Relaxed structures from a DFT study of interstitial O at the metastable form of the coincidence interface of RuAl(110) with O-terminated α-quartz SiO2(0001)

They can include metastable forms and reference structures, such as a clean host or a free molecule. Learned potentials proposed many of the starting structures, and made any amorphous part.

A slab (Al66O73Ru66Si30, net moment 6.6 μB), relaxed in r2SCAN with the first 38 atoms held:
235
Lattice="0 8.4365 0 -14.9137 0 0 0 0 36.83" pbc="T T F"
Si -7.109 1.477 15.143
Si -12.149 1.539 15.18
Si -4.589 5.694 15.153
Si -9.642 5.775 15.157
Si -14.53 5.957 15.245
Si -2.191 1.655 15.305
O -5.841 2.028 15.995
O -3.254 6.054 16.011
O -13.243 0.809 16.136
O -10.845 1.827 16.102
O -10.687 4.999 16.139
O -5.65 5.104 16.231
O -13.221 6.101 16.18
O -8.434 6.204 16.172
O -8.008 0.705 16.287
O -0.905 1.721 16.315
O -3.345 1.263 16.419
O -0.666 5.483 16.441
Al -2.251 5.518 17.443
Al -5.066 1.272 17.483
Al -14.29 1.354 17.501
Ru -9.938 3.483 17.603
Ru -6.444 3.463 17.618
Al -10.987 1.09 17.748
Al -8.128 5.328 17.744
Al -11.145 5.762 17.732
Ru -9.379 7.643 17.661
Ru -12.75 7.711 17.687
Ru -3.587 7.673 17.713
Al -8.199 1.656 17.82
Ru -0.695 3.489 17.815
Al -14.022 5.457 17.786
Ru -6.732 7.784 17.778
Al -2.129 1.328 17.915
Ru -3.637 3.45 17.902
Al -5.231 5.747 17.865
Ru -0.716 7.587 17.907
Ru -12.616 3.34 17.99
O -3.821 2.891 6.539
O -10.697 7.765 6.499
O -8.731 2.829 6.587
O -1.263 7.032 6.573
O -6.331 7.067 6.593
O -13.501 3.03 6.668
O -4.758 2.113 7.6
O -12.023 5.123 7.562
O -2.283 6.343 7.617
O -9.628 2.008 7.651
O -7.226 6.279 7.684
O -12.547 6.458 7.764
Si -13.149 3.914 7.931
Si -11.303 7.563 7.981
Si -8.737 3.276 8.14
Si -3.821 3.349 8.089
Si -6.302 7.538 8.138
Si -1.307 7.548 8.105
O -1.893 0.548 8.483
O -12.094 0.376 8.635
O -4.468 4.713 8.588
O -6.962 0.452 8.655
O -9.456 4.583 8.674
O -14.401 4.665 8.666
O -12.458 2.996 9.101
O -7.485 2.982 9.123
O -2.606 3.001 9.09
O -10.189 7.079 9.074
O -5.051 7.221 9.111
O -0.147 7.215 9.167
Si -12.057 1.57 9.707
Si -2.03 1.615 9.683
Si -4.547 5.823 9.748
Si -6.997 1.593 9.787
Si -14.495 5.815 9.77
Si -9.589 5.757 9.759
O -10.559 1.694 10.328
O -0.614 1.909 10.382
O -8.134 6.03 10.434
O -5.543 1.826 10.461
O -13.072 6.062 10.488
O -3.117 6.084 10.458
O -3.046 1.03 10.809
O -8.038 1.141 10.942
O -13.062 1.204 10.949
O -5.605 5.308 10.86
O -0.61 5.371 10.948
O -10.582 5.279 10.956
Si -9.539 1.323 11.506
Si -4.47 1.254 11.524
Si -7.061 5.505 11.522
Si -14.528 1.446 11.557
Si -12.03 5.561 11.597
Si -2.06 5.598 11.58
O -4.973 8.287 12.148
O -7.489 4.095 12.196
O -2.527 4.18 12.2
O -9.949 8.375 12.235
O -0.193 0.1 12.255
O -12.525 4.218 12.345
O -9.568 2.526 12.597
O -4.301 2.311 12.748
O -14.516 2.57 12.733
O -6.953 6.622 12.693
O -11.963 6.725 12.719
O -2.001 6.704 12.778
Si -8.537 3.542 13.297
Si -3.448 3.535 13.341
Si -5.948 7.715 13.303
Si -10.984 7.83 13.34
Si -13.545 3.64 13.443
Si -1.098 7.883 13.409
O -6.798 0.495 13.922
O -11.862 0.619 13.9
O -4.43 4.652 13.942
O -9.295 4.821 13.919
O -14.431 4.823 14.111
O -2.048 0.527 14.164
O -7.825 2.78 14.526
O -5.09 7.087 14.512
O -2.516 3.05 14.593
O -10.2 7.173 14.587
O -0.129 7.316 14.581
O -12.749 2.947 14.666
Ru -6.615 1.345 19.708
Ru -12.629 1.453 19.653
Ru -3.618 5.539 19.72
Ru -9.619 5.589 19.742
Ru -0.627 1.333 19.805
Ru -9.631 1.358 19.781
Ru -3.716 1.39 19.789
Al -8.132 3.475 19.765
Ru -12.593 5.536 19.766
Ru -6.674 5.598 19.784
Ru -0.727 5.639 19.752
Al -11.115 7.682 19.752
Al -5.129 7.683 19.807
Al -2.125 3.448 19.901
Al -14.215 3.521 19.939
Al -10.997 3.499 19.916
Al -5.222 3.498 19.858
Al -14.034 7.69 19.857
Al -8.155 7.696 19.86
Al -2.238 7.735 19.886
Al -8.11 1.345 21.884
Al -14.077 1.365 21.92
Al -11.132 1.377 21.876
Al -5.177 1.372 21.913
Al -2.183 1.356 21.9
Ru -12.607 3.481 21.932
Ru -9.584 3.464 21.942
Ru -6.669 3.48 21.919
Ru -3.669 3.469 21.936
Al -14.115 5.589 21.902
Al -11.096 5.574 21.901
Al -8.155 5.603 21.903
Al -5.134 5.574 21.879
Al -2.184 5.59 21.924
Ru -12.588 7.688 21.893
Ru -9.647 7.7 21.907
Ru -6.632 7.686 21.919
Ru -3.681 7.691 21.929
Ru -0.671 7.694 21.928
Ru -0.697 3.471 21.986
Ru -12.592 1.362 24.003
Ru -9.635 1.374 24.01
Ru -6.638 1.369 24.029
Ru -3.667 1.361 24.026
Ru -0.693 1.367 24.018
Al -11.118 3.479 24.035
Al -5.149 3.471 24.037
Ru -12.613 5.578 24.007
Ru -9.619 5.573 24.028
Ru -6.636 5.572 24.012
Ru -3.671 5.586 24.034
Ru -0.688 5.578 24.03
Al -14.091 7.692 24.027
Al -11.128 7.684 24.02
Al -8.146 7.693 24.009
Al -5.15 7.692 24.033
Al -2.172 7.689 24.034
Al -14.085 3.471 24.058
Al -8.123 3.471 24.067
Al -2.203 3.474 24.078
Al -14.082 1.363 26.057
Al -11.147 1.372 26.114
Al -8.128 1.35 26.076
Al -2.201 1.372 26.141
Ru -0.685 3.48 26.15
Al -14.105 5.581 26.109
Al -11.132 5.573 26.087
Al -8.095 5.591 26.111
Al -5.173 5.576 26.13
Ru -12.616 7.687 26.149
Ru -9.666 7.691 26.128
Ru -6.627 7.691 26.113
Ru -3.654 7.692 26.144
Ru -0.683 7.683 26.134
Al -5.133 1.366 26.151
Ru -12.586 3.473 26.168
Ru -9.575 3.477 26.21
Ru -6.663 3.463 26.205
Ru -3.693 3.47 26.18
Al -2.19 5.575 26.169
Al -8.173 7.719 28.061
Ru -9.659 1.346 28.207
Ru -6.662 1.349 28.237
Ru -0.61 1.359 28.179
Al -14.094 3.493 28.201
Al -2.156 3.474 28.197
Ru -9.673 5.624 28.213
Al -14.085 7.674 28.211
Al -5.106 7.668 28.191
Al -2.189 7.705 28.193
Ru -12.684 1.384 28.344
Al -11.022 3.469 28.261
Al -5.22 3.472 28.31
Ru -12.581 5.565 28.27
Ru -6.656 5.638 28.343
Ru -3.718 5.551 28.298
Ru -0.646 5.612 28.333
Al -11.244 7.72 28.29
Ru -8.088 3.495 28.419
Ru -3.658 1.392 28.452
Al -2.215 5.586 30.131
Al -5.257 0.945 30.239
Al -2.016 1.382 30.209
Al -8.21 1.53 30.224
Ru -6.974 7.567 30.157
Ru -9.546 7.701 30.243
Ru -11.065 1.307 30.262
Ru -12.383 3.463 30.318
Al -14.044 5.254 30.271
Al -8.331 5.269 30.285
Ru -11.061 5.695 30.277
Al -14.255 1.854 30.46
O -0.785 1.536 31.398

A slab (Al66O73Ru66Si30, net moment 6.6 μB), relaxed in r2SCAN with the first 38 atoms held:
235
Lattice="0 8.4365 0 -14.9137 0 0 0 0 36.83" pbc="T T F"
Si -7.109 1.477 15.143
Si -12.149 1.539 15.18
Si -4.589 5.694 15.153
Si -9.642 5.775 15.157
Si -14.53 5.957 15.245
Si -2.191 1.655 15.305
O -5.841 2.028 15.995
O -3.254 6.054 16.011
O -13.243 0.809 16.136
O -10.845 1.827 16.102
O -10.687 4.999 16.139
O -5.65 5.104 16.231
O -13.221 6.101 16.18
O -8.434 6.204 16.172
O -8.008 0.705 16.287
O -0.905 1.721 16.315
O -3.345 1.263 16.419
O -0.666 5.483 16.441
Al -2.251 5.518 17.443
Al -5.066 1.272 17.483
Al -14.29 1.354 17.501
Ru -9.938 3.483 17.603
Ru -6.444 3.463 17.618
Al -10.987 1.09 17.748
Al -8.128 5.328 17.744
Al -11.145 5.762 17.732
Ru -9.379 7.643 17.661
Ru -12.75 7.711 17.687
Ru -3.587 7.673 17.713
Al -8.199 1.656 17.82
Ru -0.695 3.489 17.815
Al -14.022 5.457 17.786
Ru -6.732 7.784 17.778
Al -2.129 1.328 17.915
Ru -3.637 3.45 17.902
Al -5.231 5.747 17.865
Ru -0.716 7.587 17.907
Ru -12.616 3.34 17.99
O -3.821 2.892 6.539
O -10.696 7.764 6.499
O -8.733 2.827 6.588
O -1.264 7.032 6.573
O -6.33 7.067 6.593
O -13.5 3.031 6.667
O -4.758 2.113 7.599
O -12.022 5.124 7.563
O -2.284 6.343 7.617
O -9.629 2.008 7.653
O -7.225 6.279 7.683
O -12.546 6.459 7.764
Si -13.149 3.914 7.931
Si -11.302 7.563 7.981
Si -8.737 3.275 8.14
Si -3.821 3.349 8.089
Si -6.302 7.538 8.138
Si -1.308 7.548 8.105
O -1.893 0.548 8.483
O -12.093 0.376 8.634
O -4.468 4.713 8.588
O -6.962 0.452 8.654
O -9.455 4.584 8.673
O -14.401 4.665 8.665
O -12.457 2.996 9.1
O -7.485 2.982 9.123
O -2.607 3.001 9.09
O -10.189 7.08 9.073
O -5.051 7.221 9.111
O -0.148 7.214 9.167
Si -12.057 1.57 9.707
Si -2.03 1.615 9.683
Si -4.547 5.823 9.748
Si -6.997 1.593 9.787
Si -14.495 5.814 9.769
Si -9.589 5.757 9.759
O -10.56 1.694 10.328
O -0.614 1.909 10.382
O -8.134 6.031 10.435
O -5.543 1.826 10.461
O -13.072 6.062 10.487
O -3.117 6.084 10.458
O -3.046 1.03 10.809
O -8.038 1.141 10.942
O -13.062 1.203 10.948
O -5.605 5.308 10.86
O -0.61 5.371 10.947
O -10.581 5.279 10.954
Si -9.539 1.323 11.506
Si -4.47 1.254 11.524
Si -7.06 5.506 11.522
Si -14.528 1.446 11.557
Si -12.03 5.561 11.596
Si -2.06 5.598 11.58
O -4.973 8.287 12.148
O -7.489 4.095 12.196
O -2.527 4.18 12.199
O -9.948 8.375 12.236
O -0.193 0.1 12.255
O -12.524 4.219 12.346
O -9.568 2.526 12.596
O -4.301 2.311 12.748
O -14.515 2.57 12.732
O -6.953 6.622 12.693
O -11.962 6.725 12.718
O -2 6.704 12.778
Si -8.537 3.542 13.297
Si -3.448 3.535 13.341
Si -5.948 7.715 13.303
Si -10.984 7.83 13.34
Si -13.545 3.64 13.443
Si -1.098 7.883 13.409
O -6.798 0.495 13.923
O -11.862 0.619 13.9
O -4.43 4.652 13.942
O -9.295 4.821 13.919
O -14.431 4.823 14.111
O -2.048 0.527 14.164
O -7.825 2.78 14.526
O -5.09 7.087 14.511
O -2.516 3.05 14.593
O -10.2 7.173 14.587
O -0.129 7.316 14.581
O -12.749 2.947 14.666
Ru -6.614 1.345 19.705
Ru -12.627 1.455 19.655
Ru -3.615 5.542 19.721
Ru -9.619 5.591 19.742
Ru -0.726 5.642 19.749
Ru -0.625 1.334 19.803
Ru -9.636 1.36 19.781
Ru -3.714 1.392 19.79
Al -8.135 3.476 19.763
Ru -12.595 5.539 19.768
Ru -6.676 5.6 19.782
Al -11.116 7.683 19.754
Al -5.127 7.684 19.807
Al -2.123 3.45 19.899
Al -14.213 3.523 19.939
Al -11 3.502 19.917
Al -5.221 3.501 19.856
Al -14.032 7.693 19.859
Al -8.158 7.698 19.86
Al -2.236 7.738 19.887
Al -8.116 1.346 21.869
Al -14.075 1.366 21.921
Al -11.137 1.379 21.893
Al -5.179 1.374 21.909
Al -2.169 1.356 21.898
Ru -12.607 3.482 21.937
Ru -9.586 3.465 21.942
Ru -6.671 3.484 21.914
Ru -3.666 3.467 21.933
Al -14.114 5.589 21.904
Al -11.097 5.576 21.898
Al -8.158 5.606 21.905
Al -5.132 5.575 21.874
Al -2.181 5.591 21.925
Ru -12.588 7.69 21.9
Ru -9.651 7.703 21.908
Ru -6.633 7.686 21.916
Ru -3.678 7.695 21.93
Ru -0.667 7.692 21.93
Ru -0.694 3.474 21.984
Ru -12.611 1.366 24.025
Ru -9.624 1.376 24.012
Ru -6.661 1.371 24.006
Ru -3.655 1.364 24.013
Ru -0.677 1.371 24.023
Al -11.12 3.474 24.043
Al -5.153 3.466 24.025
Ru -12.609 5.583 24.006
Ru -9.628 5.575 24.028
Ru -6.632 5.574 24.009
Ru -3.671 5.586 24.027
Ru -0.685 5.58 24.034
Al -14.093 7.691 24.039
Al -11.13 7.695 24.029
Al -8.148 7.688 24.007
Al -5.155 7.697 24.024
Al -2.159 7.689 24.032
Al -14.087 3.476 24.071
Al -8.128 3.48 24.064
Al -2.187 3.476 24.076
Al -14.131 1.365 26.138
Al -11.123 1.378 26.097
Al -8.11 1.356 26.1
Al -5.178 1.364 26.064
Al -2.15 1.367 26.125
Al -14.095 5.586 26.106
Al -11.136 5.578 26.095
Al -8.098 5.594 26.098
Al -5.165 5.577 26.127
Ru -9.658 7.694 26.131
Ru -6.63 7.686 26.112
Ru -3.653 7.686 26.116
Ru -12.588 3.472 26.179
Ru -9.569 3.48 26.218
Ru -6.663 3.471 26.196
Ru -3.692 3.477 26.154
Ru -0.685 3.477 26.176
Al -2.193 5.575 26.167
Ru -12.62 7.703 26.164
Ru -0.683 7.689 26.156
Al -8.164 7.732 28.068
Ru -9.652 1.351 28.22
Ru -3.73 1.378 28.162
Al -14.106 3.462 28.213
Al -2.168 3.472 28.205
Ru -9.653 5.623 28.208
Al -5.1 7.648 28.185
Al -14.097 7.718 28.226
Al -2.21 7.681 28.187
Ru -6.589 1.347 28.284
Ru -12.597 1.394 28.282
Al -11.005 3.486 28.285
Al -5.231 3.501 28.297
Ru -3.71 5.543 28.308
Ru -12.591 5.566 28.275
Ru -6.662 5.637 28.321
Ru -0.633 5.608 28.319
Al -11.221 7.702 28.287
Ru -0.724 1.336 28.438
Ru -8.073 3.48 28.423
Al -2.187 5.572 30.131
Ru -6.935 7.563 30.134
Al -2.375 1.339 30.212
Al -8.181 1.51 30.226
Ru -9.534 7.695 30.247
Al -5.075 0.869 30.344
Ru -11.059 1.289 30.28
Al -14.06 1.699 30.288
Ru -12.38 3.48 30.336
Al -14.047 5.26 30.27
Al -8.311 5.275 30.279
Ru -11.043 5.686 30.27
O -3.669 1.182 31.339
